Relaxed point defects in Mg5ZnO6 (C2/m)

Each is one defect in a periodic cell, named by the atoms that it adds and removes. Nearby atoms may have rearranged, and its site needn't be the most stable one. Unless it was free, the lattice is the bulk crystal's, which may come from another functional.

O in place of one Mg atom (Mg39O49Zn8, charge -1, atomic moments summing to 0.9 μB), loosely relaxed in r2SCAN:
96
Lattice="3.4586 0 -9.7303 -10.3287 0 -0.0095 -3.4351 8.9404 -4.8699" pbc="T T T"
O -9.452 7.413 -13.425
O -4.283 7.43 -13.402
O -6.797 8.938 -13.426
O -1.671 8.898 -13.408
Mg -3.425 5.942 -12.179
Mg -8.582 5.989 -12.219
Mg -5.987 7.428 -12.184
Mg -0.837 7.433 -12.184
Zn -8.524 8.898 -12.161
Zn -6.049 4.398 -12.059
O -5.015 2.955 -11.035
O -7.822 4.591 -11.042
O 0.013 6.011 -10.956
O -2.549 7.43 -10.958
O -7.704 7.462 -10.964
O 0.067 2.954 -10.92
O -2.561 4.477 -10.949
O -5.128 5.979 -10.948
O -10.336 8.922 -10.933
Mg -6.853 0.033 -9.756
Mg 0.899 1.395 -9.818
Mg -4.317 1.515 -9.767
Mg -4.349 4.426 -9.752
Mg -9.443 4.564 -9.827
Mg -4.276 7.449 -9.76
Mg -1.691 3.003 -9.747
Mg -6.867 5.864 -9.746
Mg -1.716 5.954 -9.745
Mg -9.443 7.482 -9.749
O -7.837 2.49 -9.087
O -8.601 6.042 -8.554
O -3.378 8.933 -8.576
O -0.819 1.526 -8.539
O -3.431 2.959 -8.543
O -0.828 4.488 -8.542
O -3.416 5.998 -8.544
O -11.179 7.437 -8.549
O -6.009 7.456 -8.546
O -5.897 1.344 -8.44
O -8.784 3.314 -8.381
O -5.915 4.587 -8.449
Mg -5.186 2.987 -7.375
Zn -5.152 8.891 -7.371
Zn 0.025 0 -7.311
Mg -7.653 1.419 -7.305
Mg -2.581 1.49 -7.317
Zn -2.588 4.486 -7.321
Zn -7.615 4.578 -7.301
Mg -10.305 5.968 -7.319
Mg -5.106 5.987 -7.304
Mg -7.735 7.467 -7.325
Mg -2.55 7.46 -7.314
Mg -0.073 2.988 -7.241
O -1.725 0.004 -6.08
O -4.263 1.519 -6.074
O 0.902 1.523 -6.107
O -6.862 2.956 -6.114
O -1.703 2.956 -6.07
O -9.492 4.487 -6.07
O -4.302 4.471 -6.065
O -6.855 6.01 -6.065
O -1.69 5.982 -6.085
O -9.438 7.437 -6.096
O -4.261 7.409 -6.082
O -6.92 8.918 -6.083
Mg -8.59 0.005 -4.883
Mg -3.423 0.004 -4.884
Mg -5.999 1.483 -4.894
Mg -0.848 1.476 -4.854
Mg -8.59 3.009 -4.889
Mg -3.424 2.994 -4.881
Mg -11.172 4.487 -4.856
Mg -5.998 4.471 -4.884
Mg -8.606 5.946 -4.861
Mg -3.424 5.948 -4.881
Mg -6.004 7.448 -4.876
Mg -11.168 7.473 -4.896
O -5.118 0.019 -3.689
O -7.734 1.509 -3.707
O -2.591 1.517 -3.684
O -10.329 2.958 -3.682
O -5.159 2.96 -3.68
O -7.69 4.476 -3.707
O -2.557 4.471 -3.69
O -10.327 6.004 -3.694
O -5.165 5.971 -3.676
Zn -6.873 0.019 -2.458
Mg -4.28 1.499 -2.454
Mg -6.856 2.984 -2.469
Zn -4.285 4.468 -2.455
Mg -9.449 1.53 -2.413
Mg -1.667 2.986 -2.382
O -0.897 1.337 -1.365
O -8.614 0.003 -1.224
O -5.974 1.51 -1.225
Mg -5.16 0.002 -0.017

O in place of one Mg atom (Mg39O49Zn8, charge +1, atomic moments summing to 0.9 μB), loosely relaxed in r2SCAN:
96
Lattice="3.4586 0 -9.7303 -10.3287 0 -0.0095 -3.4351 8.9404 -4.8699" pbc="T T T"
Mg -10.291 8.93 -14.591
O -9.472 7.43 -13.414
O -4.301 7.446 -13.398
Mg -3.443 5.946 -12.172
Mg -8.612 5.999 -12.222
Mg -6.01 7.428 -12.177
Mg -0.861 7.443 -12.166
Zn -3.446 8.934 -12.156
Zn -6.045 4.407 -12.085
Zn -8.547 8.889 -12.142
O -7.846 4.599 -11.06
O -5.039 2.951 -11.029
O -7.728 7.456 -10.951
O 0.049 2.951 -10.923
O -2.575 4.479 -10.937
O -5.151 5.977 -10.939
O -0.006 6.009 -10.948
O -2.569 7.444 -10.941
O -10.342 8.922 -10.924
Mg 0.789 1.396 -9.78
Mg -4.319 1.516 -9.764
Mg -4.354 4.425 -9.755
Mg 0.859 4.539 -9.825
Mg -6.884 5.871 -9.762
Mg -1.717 3 -9.74
Mg -1.726 5.95 -9.737
Mg -4.295 7.443 -9.749
Mg -9.463 7.461 -9.738
Mg -6.88 8.936 -9.744
Mg -1.714 8.933 -9.723
O -7.342 2.779 -9.507
O -8.437 2.896 -8.701
O -3.413 0.004 -8.539
O 1.759 0.033 -8.544
O -0.838 1.531 -8.522
O -3.453 2.964 -8.529
O -0.779 4.439 -8.539
O -5.974 4.551 -8.455
O -8.6 5.946 -8.541
O -3.441 5.986 -8.529
O -11.191 7.425 -8.535
O -6.017 7.459 -8.515
O -8.568 8.934 -8.546
O -5.959 1.367 -8.422
Mg -2.605 1.486 -7.304
Mg -5.181 2.996 -7.337
Zn -2.607 4.484 -7.31
Mg -10.325 5.951 -7.318
Mg -5.133 5.983 -7.289
Mg -7.758 7.452 -7.31
Mg -2.562 7.456 -7.307
Zn -5.183 8.897 -7.349
Mg -7.693 1.411 -7.249
Mg -0.122 2.984 -7.217
Zn -7.661 4.569 -7.246
O -1.748 0.005 -6.058
O -4.295 1.511 -6.068
O 0.88 1.533 -6.11
O -6.891 2.963 -6.123
O -1.737 2.958 -6.051
O -9.479 4.445 -6.121
O -4.334 4.482 -6.063
O -6.866 6.013 -6.06
O -1.713 5.979 -6.084
O -9.454 7.423 -6.092
O -4.297 7.465 -6.087
O -6.912 8.92 -6.083
Mg -6.018 1.476 -4.873
Mg -8.606 3 -4.875
Mg -3.452 3.003 -4.874
Mg -11.193 4.488 -4.856
Mg -6.02 4.478 -4.866
Mg -8.618 5.949 -4.852
Mg -3.445 5.944 -4.872
Mg -11.181 7.464 -4.893
Mg -6.031 7.457 -4.857
Mg -8.634 8.931 -4.879
Mg -0.865 1.48 -4.848
O -7.75 1.498 -3.701
O -10.35 2.956 -3.67
O -5.169 2.956 -3.674
O -7.715 4.476 -3.704
O -2.584 4.472 -3.688
O -10.344 5.993 -3.699
O -5.179 5.996 -3.672
O 0.01 0.013 -3.65
O -2.583 1.491 -3.629
Mg -6.869 2.987 -2.461
Zn -6.889 0.009 -2.441
Mg -9.43 1.533 -2.425
Mg -4.314 1.492 -2.441
Mg -1.719 3.034 -2.427
Zn -4.312 4.482 -2.445
O -0.932 1.418 -1.25
O -8.645 0.008 -1.207
O -5.992 1.5 -1.212
